Relaxed structures from a DFT study of CO adsorbed on Rh(211) precovered with 7.5 O per nm²

They can include metastable forms and reference structures, such as a clean host or a free molecule. Learned potentials proposed many of the starting structures, and made any amorphous part.

A slab (CO9Rh72), relaxed in rev-vdW-DF2 with the first 36 atoms held:
82
Lattice="10.4379 0 0 -2.0876 10.227 0 0 0 25" pbc="T T F"
Rh 9.394 0.852 6
Rh 7.307 2.557 6
Rh 5.219 4.261 6
Rh 3.131 5.966 6
Rh 1.044 7.67 6
Rh -1.044 9.375 6
Rh 3.479 0 6.778
Rh 1.392 1.704 6.778
Rh -0.696 3.409 6.778
Rh 7.654 5.114 6.778
Rh 5.567 6.818 6.778
Rh 3.479 8.523 6.778
Rh 5.915 0.852 7.556
Rh 3.827 2.557 7.556
Rh 1.74 4.261 7.556
Rh -0.348 5.966 7.556
Rh 8.002 7.67 7.556
Rh 5.915 9.375 7.556
Rh 0 0 8.334
Rh 8.35 1.704 8.334
Rh 6.263 3.409 8.334
Rh 4.175 5.114 8.334
Rh 2.088 6.818 8.334
Rh 0 8.523 8.334
Rh 2.436 0.852 9.112
Rh 0.348 2.557 9.112
Rh 8.698 4.261 9.112
Rh 6.611 5.966 9.112
Rh 4.523 7.67 9.112
Rh 2.436 9.375 9.112
Rh 6.959 0 9.89
Rh 4.871 1.704 9.89
Rh 2.783 3.409 9.89
Rh 0.696 5.114 9.89
Rh -1.392 6.818 9.89
Rh 6.959 8.523 9.89
Rh 9.392 0.852 10.646
Rh 5.223 4.253 10.644
Rh 3.128 5.955 10.619
Rh 1.038 7.669 10.601
Rh 7.299 2.545 10.712
Rh -1.042 9.357 10.663
Rh 1.385 1.713 11.376
Rh 5.575 6.812 11.368
Rh 3.471 8.508 11.398
Rh 1.366 10.207 11.417
Rh 9.725 3.377 11.471
Rh 7.623 5.087 11.471
Rh 5.908 0.849 12.149
Rh 3.822 2.557 12.192
Rh 1.737 4.265 12.171
Rh -0.366 5.947 12.174
Rh 7.987 7.668 12.166
Rh 5.913 9.374 12.191
Rh 2.095 6.81 12.887
Rh 4.146 5.151 12.955
Rh 0.024 8.464 13.016
Rh -2.043 10.216 12.982
Rh 8.37 1.66 13.11
Rh 6.215 3.406 13.109
Rh 2.458 0.826 13.725
Rh 4.479 7.691 13.711
Rh 2.413 9.333 13.692
Rh 0.391 2.611 13.83
Rh 6.583 6.001 13.825
Rh 8.648 4.21 13.898
Rh 4.815 1.551 14.639
Rh 3.005 3.455 14.6
Rh 0.73 5.309 14.565
Rh 9.001 6.857 14.577
Rh 6.919 8.739 14.607
Rh 4.721 10.161 14.632
O 0.774 0.818 14.661
O 4.741 6.026 14.653
O 0.437 7.255 14.793
O 8.615 0.463 14.87
O 4.995 3.419 14.879
O 1.252 3.637 15.37
O 7.293 7.034 15.432
O 2.957 10.018 15.469
C 8.252 3.718 15.627
O 7.991 3.4 16.703

A slab (CO9Rh72), relaxed in rev-vdW-DF2 with the first 36 atoms held:
82
Lattice="10.4379 0 0 -2.0876 10.227 0 0 0 25" pbc="T T F"
Rh 9.394 0.852 6
Rh 7.307 2.557 6
Rh 5.219 4.261 6
Rh 3.131 5.966 6
Rh 1.044 7.67 6
Rh -1.044 9.375 6
Rh 3.479 0 6.778
Rh 1.392 1.704 6.778
Rh -0.696 3.409 6.778
Rh 7.654 5.114 6.778
Rh 5.567 6.818 6.778
Rh 3.479 8.523 6.778
Rh 5.915 0.852 7.556
Rh 3.827 2.557 7.556
Rh 1.74 4.261 7.556
Rh -0.348 5.966 7.556
Rh 8.002 7.67 7.556
Rh 5.915 9.375 7.556
Rh 0 0 8.334
Rh 8.35 1.704 8.334
Rh 6.263 3.409 8.334
Rh 4.175 5.114 8.334
Rh 2.088 6.818 8.334
Rh 0 8.523 8.334
Rh 2.436 0.852 9.112
Rh 0.348 2.557 9.112
Rh 8.698 4.261 9.112
Rh 6.611 5.966 9.112
Rh 4.523 7.67 9.112
Rh 2.436 9.375 9.112
Rh 6.959 0 9.89
Rh 4.871 1.704 9.89
Rh 2.783 3.409 9.89
Rh 0.696 5.114 9.89
Rh -1.392 6.818 9.89
Rh 6.959 8.523 9.89
Rh 9.384 0.864 10.64
Rh 5.207 4.255 10.633
Rh -1.053 9.367 10.618
Rh 7.285 2.548 10.698
Rh 3.111 5.987 10.661
Rh 1.021 7.669 10.674
Rh 1.399 1.698 11.441
Rh 9.735 3.408 11.413
Rh 7.64 5.088 11.413
Rh 5.571 6.813 11.428
Rh 1.386 10.216 11.383
Rh 3.461 8.499 11.464
Rh 7.992 7.663 12.144
Rh 5.933 0.827 12.199
Rh 3.83 2.562 12.176
Rh 1.765 4.243 12.186
Rh -0.337 5.925 12.171
Rh 5.932 9.379 12.171
Rh 10.418 0.026 12.902
Rh 4.164 5.184 12.932
Rh -0.096 8.581 13.014
Rh 8.316 1.667 13.059
Rh 6.17 3.442 13.074
Rh 2.043 6.857 13.098
Rh 2.456 0.864 13.747
Rh 2.41 9.373 13.729
Rh 0.367 2.467 13.792
Rh 8.688 4.215 13.841
Rh 6.665 5.975 13.757
Rh 4.553 7.616 13.752
Rh 4.923 10.163 14.53
Rh 3.157 3.505 14.647
Rh 0.947 4.995 14.633
Rh -1.246 6.712 14.59
Rh 7.171 8.602 14.596
Rh 4.923 1.538 14.702
O 9.03 2.468 14.716
O 5.114 3.503 14.824
O 0.84 6.875 14.822
O -1.315 8.704 14.75
O 3.615 0.132 15.211
O 7.873 5.402 15.237
O 1.348 3.254 15.354
O 5.391 8.403 15.367
C 6.465 1.074 16.035
O 6.7 1.426 17.122

A slab (CO9Rh72), relaxed in rev-vdW-DF2 with the first 36 atoms held:
82
Lattice="10.4379 0 0 -2.0876 10.227 0 0 0 25" pbc="T T F"
Rh 9.394 0.852 6
Rh 7.307 2.557 6
Rh 5.219 4.261 6
Rh 3.131 5.966 6
Rh 1.044 7.67 6
Rh -1.044 9.375 6
Rh 3.479 0 6.778
Rh 1.392 1.704 6.778
Rh -0.696 3.409 6.778
Rh 7.654 5.114 6.778
Rh 5.567 6.818 6.778
Rh 3.479 8.523 6.778
Rh 5.915 0.852 7.556
Rh 3.827 2.557 7.556
Rh 1.74 4.261 7.556
Rh -0.348 5.966 7.556
Rh 8.002 7.67 7.556
Rh 5.915 9.375 7.556
Rh 0 0 8.334
Rh 8.35 1.704 8.334
Rh 6.263 3.409 8.334
Rh 4.175 5.114 8.334
Rh 2.088 6.818 8.334
Rh 0 8.523 8.334
Rh 2.436 0.852 9.112
Rh 0.348 2.557 9.112
Rh 8.698 4.261 9.112
Rh 6.611 5.966 9.112
Rh 4.523 7.67 9.112
Rh 2.436 9.375 9.112
Rh 6.959 0 9.89
Rh 4.871 1.704 9.89
Rh 2.783 3.409 9.89
Rh 0.696 5.114 9.89
Rh -1.392 6.818 9.89
Rh 6.959 8.523 9.89
Rh 5.225 4.266 10.643
Rh 1.027 7.667 10.639
Rh -1.051 9.368 10.604
Rh 9.383 0.844 10.652
Rh 7.297 2.547 10.709
Rh 3.108 5.96 10.669
Rh 1.378 1.711 11.377
Rh 9.715 3.381 11.445
Rh 5.572 6.808 11.377
Rh 3.462 8.486 11.422
Rh 1.395 10.219 11.379
Rh 7.631 5.084 11.469
Rh 1.743 4.252 12.146
Rh 5.921 0.845 12.15
Rh 3.823 2.538 12.199
Rh -0.359 5.95 12.177
Rh 7.996 7.647 12.178
Rh 5.921 9.368 12.188
Rh 0.045 0.011 12.942
Rh 4.138 5.151 12.998
Rh 2.011 6.837 13.041
Rh -0.011 8.559 12.953
Rh 8.402 1.656 13.085
Rh 6.209 3.414 13.093
Rh 2.443 0.838 13.699
Rh 0.403 2.567 13.723
Rh 4.506 7.688 13.736
Rh 2.465 9.343 13.695
Rh 6.652 6.004 13.821
Rh 8.661 4.184 13.895
O -0.807 9.667 14.462
Rh 4.822 1.538 14.634
Rh 2.973 3.36 14.596
Rh 0.796 4.998 14.62
Rh -1.153 6.769 14.597
Rh 6.935 8.73 14.592
Rh 4.773 10.181 14.635
O 4.829 6.035 14.666
O 4.963 3.425 14.846
O 0.813 6.902 14.828
O 8.69 0.459 14.863
O 7.528 7.056 15.327
O 1.196 3.28 15.411
O 3.009 10.032 15.478
C 8.256 3.69 15.621
O 7.991 3.372 16.696

A slab (CO9Rh72), relaxed in rev-vdW-DF2 with the first 36 atoms held:
82
Lattice="10.4379 0 0 -2.0876 10.227 0 0 0 25" pbc="T T F"
Rh 9.394 0.852 6
Rh 7.307 2.557 6
Rh 5.219 4.261 6
Rh 3.131 5.966 6
Rh 1.044 7.67 6
Rh -1.044 9.375 6
Rh 3.479 0 6.778
Rh 1.392 1.704 6.778
Rh -0.696 3.409 6.778
Rh 7.654 5.114 6.778
Rh 5.567 6.818 6.778
Rh 3.479 8.523 6.778
Rh 5.915 0.852 7.556
Rh 3.827 2.557 7.556
Rh 1.74 4.261 7.556
Rh -0.348 5.966 7.556
Rh 8.002 7.67 7.556
Rh 5.915 9.375 7.556
Rh 0 0 8.334
Rh 8.35 1.704 8.334
Rh 6.263 3.409 8.334
Rh 4.175 5.114 8.334
Rh 2.088 6.818 8.334
Rh 0 8.523 8.334
Rh 2.436 0.852 9.112
Rh 0.348 2.557 9.112
Rh 8.698 4.261 9.112
Rh 6.611 5.966 9.112
Rh 4.523 7.67 9.112
Rh 2.436 9.375 9.112
Rh 6.959 0 9.89
Rh 4.871 1.704 9.89
Rh 2.783 3.409 9.89
Rh 0.696 5.114 9.89
Rh -1.392 6.818 9.89
Rh 6.959 8.523 9.89
Rh 9.389 0.868 10.618
Rh -1.058 9.373 10.619
Rh 7.275 2.554 10.684
Rh 5.201 4.261 10.657
Rh 3.109 5.981 10.673
Rh 1.015 7.668 10.67
Rh 1.407 1.694 11.42
Rh 9.735 3.4 11.425
Rh 7.639 5.086 11.419
Rh 5.576 6.812 11.413
Rh 1.388 10.216 11.385
Rh 3.469 8.492 11.481
Rh 5.95 0.833 12.2
Rh 3.831 2.549 12.178
Rh 1.762 4.247 12.17
Rh -0.341 5.928 12.157
Rh 7.985 7.663 12.166
Rh 5.944 9.38 12.183
Rh 10.407 0.06 12.899
Rh 8.362 1.725 13
Rh 4.132 5.181 12.994
Rh -0.106 8.583 12.998
Rh 6.184 3.415 13.109
Rh 1.991 6.859 13.099
Rh 2.44 0.827 13.744
Rh 0.341 2.489 13.714
Rh 2.419 9.367 13.727
Rh 8.71 4.192 13.757
Rh 4.525 7.73 13.81
Rh 6.723 5.984 13.87
Rh 7.095 0.08 14.52
Rh 3.083 3.4 14.632
Rh 0.903 4.936 14.632
O 4.887 5.995 14.636
Rh -1.187 6.666 14.622
Rh 7.266 8.675 14.626
Rh 4.914 1.49 14.733
O 5.048 3.422 14.835
O -1.216 8.642 14.758
O 0.91 6.813 14.864
O 3.598 0.096 15.213
O 1.243 3.161 15.336
O 8.015 5.271 15.254
O 5.504 8.608 15.388
C 6.556 1.2 16.032
O 6.786 1.619 17.095

A slab (O8Rh72), relaxed in rev-vdW-DF2 with the first 36 atoms held:
80
Lattice="10.4379 0 0 -2.0876 10.227 0 0 0 25" pbc="T T F"
Rh 9.394 0.852 6
Rh 7.307 2.557 6
Rh 5.219 4.261 6
Rh 3.131 5.966 6
Rh 1.044 7.67 6
Rh -1.044 9.375 6
Rh 3.479 0 6.778
Rh 1.392 1.704 6.778
Rh -0.696 3.409 6.778
Rh 7.654 5.114 6.778
Rh 5.567 6.818 6.778
Rh 3.479 8.523 6.778
Rh 5.915 0.852 7.556
Rh 3.827 2.557 7.556
Rh 1.74 4.261 7.556
Rh -0.348 5.966 7.556
Rh 8.002 7.67 7.556
Rh 5.915 9.375 7.556
Rh 0 0 8.334
Rh 8.35 1.704 8.334
Rh 6.263 3.409 8.334
Rh 4.175 5.114 8.334
Rh 2.088 6.818 8.334
Rh 0 8.523 8.334
Rh 2.436 0.852 9.112
Rh 0.348 2.557 9.112
Rh 8.698 4.261 9.112
Rh 6.611 5.966 9.112
Rh 4.523 7.67 9.112
Rh 2.436 9.375 9.112
Rh 6.959 0 9.89
Rh 4.871 1.704 9.89
Rh 2.783 3.409 9.89
Rh 0.696 5.114 9.89
Rh -1.392 6.818 9.89
Rh 6.959 8.523 9.89
Rh 9.386 0.865 10.638
Rh 5.207 4.255 10.635
Rh -1.053 9.366 10.619
Rh 7.288 2.548 10.698
Rh 3.113 5.984 10.661
Rh 1.022 7.666 10.674
Rh 1.398 1.702 11.441
Rh 9.735 3.408 11.412
Rh 7.642 5.09 11.413
Rh 5.575 6.812 11.427
Rh 1.382 10.211 11.381
Rh 3.455 8.492 11.454
Rh 7.988 7.664 12.147
Rh 5.931 0.818 12.184
Rh 3.833 2.563 12.17
Rh 1.77 4.239 12.188
Rh -0.339 5.923 12.172
Rh 5.936 9.381 12.156
Rh -0.006 0.032 12.904
Rh 4.172 5.195 12.944
Rh -0.101 8.573 13.018
Rh 8.318 1.662 13.059
Rh 6.175 3.446 13.07
Rh 2.039 6.842 13.094
Rh 2.458 0.852 13.742
Rh 4.548 7.625 13.744
Rh 2.415 9.357 13.714
Rh 0.366 2.465 13.804
Rh 8.683 4.198 13.844
Rh 6.665 5.978 13.76
Rh 4.899 10.15 14.48
Rh 4.936 1.529 14.584
Rh 0.945 4.989 14.634
Rh -1.244 6.698 14.596
Rh 7.196 8.62 14.609
O 9.023 2.445 14.727
Rh 3.163 3.509 14.652
O 5.133 3.446 14.836
O 0.844 6.87 14.823
O -1.294 8.685 14.763
O 3.681 0.146 15.204
O 7.871 5.392 15.235
O 1.353 3.256 15.361
O 5.386 8.471 15.35
